Relaxed point defects in Pb2HfSc4O12 (P1)

Each is one defect in a periodic cell, named by the atoms that it adds and removes. Nearby atoms may have rearranged, and its site needn't be the most stable one. Unless it was free, the lattice is the bulk crystal's, which may come from another functional.

One O vacancy (Hf6O71Pb12Sc24), relaxed in r2SCAN:
113
Lattice="-8.3663 4.9414 5.9534 -10.3889 2.4517 17.866 -4.2337 17.243 5.968" pbc="T T T"
Sc -1.998 3.723 2.368
O -2.41 1.952 3.4
O -5.106 2.668 4.926
Sc -3.449 1.467 5.105
Sc -4.336 7.54 5.18
O -4.164 5.411 5.51
O -5.25 11.621 5.575
O -4.599 15.172 6.351
O -7.444 10.561 6.566
O -6.427 4.458 6.661
Sc -7.102 8.484 6.879
O -5.369 7.272 7.074
O -6.519 13.451 7.078
Hf -6.092 11.568 7.766
O -9.294 5.096 7.9
Hf -5.045 5.4 7.851
O -8.256 7.983 8.479
O -5.972 9.509 8.493
O -9.342 14.147 8.462
O -7.114 15.678 8.524
O -6.369 5.324 9.429
O -7.518 11.463 9.363
O -8.687 17.616 9.408
Pb -9.471 12.298 9.59
Pb -8.529 6.122 9.792
Sc -6.372 3.251 10.019
Sc -7.445 9.346 10.002
O -9.552 9.653 9.985
O -10.675 15.782 9.961
Sc -8.578 15.533 10.054
O -8.17 13.677 10.874
O -6.984 7.656 11.029
O -10.187 11.938 11.582
O -11.246 18.112 11.575
Pb -10.481 9.793 11.858
Pb -11.529 16.004 11.865
O -10.645 7.649 12.228
O -11.834 13.955 12.298
O -9.465 15.554 12.427
O -7.437 3.208 12.55
O -8.515 9.416 12.635
Sc -9.203 13.455 12.77
Sc -10.316 19.632 12.814
Sc -8.012 7.428 12.891
O -8.602 18.379 13.007
O -10.217 3.886 13.809
O -11.313 9.948 13.857
O -12.37 16.175 13.85
Sc -11.365 7.415 14.225
O -9.24 6.721 14.332
Sc -12.449 13.608 14.26
Sc -13.6 19.773 14.251
O -13.268 8.256 14.44
O -10.34 12.94 14.37
O -11.459 19.103 14.375
O -11.55 5.55 15.319
O -9.633 16.427 15.282
O -13.731 17.87 15.34
O -12.6 11.745 15.364
Pb -9.404 4.934 15.54
Pb -10.487 11.112 15.516
Pb -11.585 17.288 15.531
O -10.56 8.312 15.919
O -11.65 14.575 15.931
O -12.724 20.612 15.963
O -14.402 6.327 16.808
Sc -12.681 5.1 17.061
Sc -13.744 11.273 17.085
Sc -14.82 17.387 17.069
O -15.582 21.584 17.413
O -13.555 9.121 17.517
O -11.151 10.658 17.514
O -14.634 15.322 17.487
O -12.273 16.879 17.525
Pb -11.466 8.554 17.81
Pb -12.561 14.744 17.823
Pb -13.641 20.806 17.813
O -11.832 6.52 18.257
O -12.774 12.67 18.304
O -14.02 18.826 18.281
O -14.814 10.976 18.978
O -15.9 17.157 19.001
Hf -14.371 9.101 19.68
Hf -15.484 15.323 19.72
Hf -16.545 21.459 19.688
O -12.29 8.759 19.81
O -13.412 14.976 19.808
Sc -13.453 12.314 20.241
Sc -14.583 18.534 20.252
O -14.296 7.056 20.364
O -15.353 13.228 20.423
O -16.454 19.413 20.391
O -15.826 9.022 21.277
O -13.647 10.443 21.29
O -16.912 15.181 21.328
O -14.758 16.674 21.329
Sc -15.786 6.954 21.884
Sc -17.923 19.271 21.945
O -13.757 19.524 21.9
Sc -16.852 13.073 22.007
O -16.451 11.218 22.79
O -17.587 17.412 22.793
Sc -15.87 16.191 23.066
O -16.706 20.25 23.365
O -18.454 9.501 23.492
Pb -14.655 19.693 23.825
O -18.934 19.236 24.462
Sc -18.647 17.157 24.701
Sc -19.628 23.284 24.694
O -17.983 22.045 24.871
Hf -17.587 20.21 25.688
O -20.816 22.811 26.29
Pb -20.994 20.984 27.44
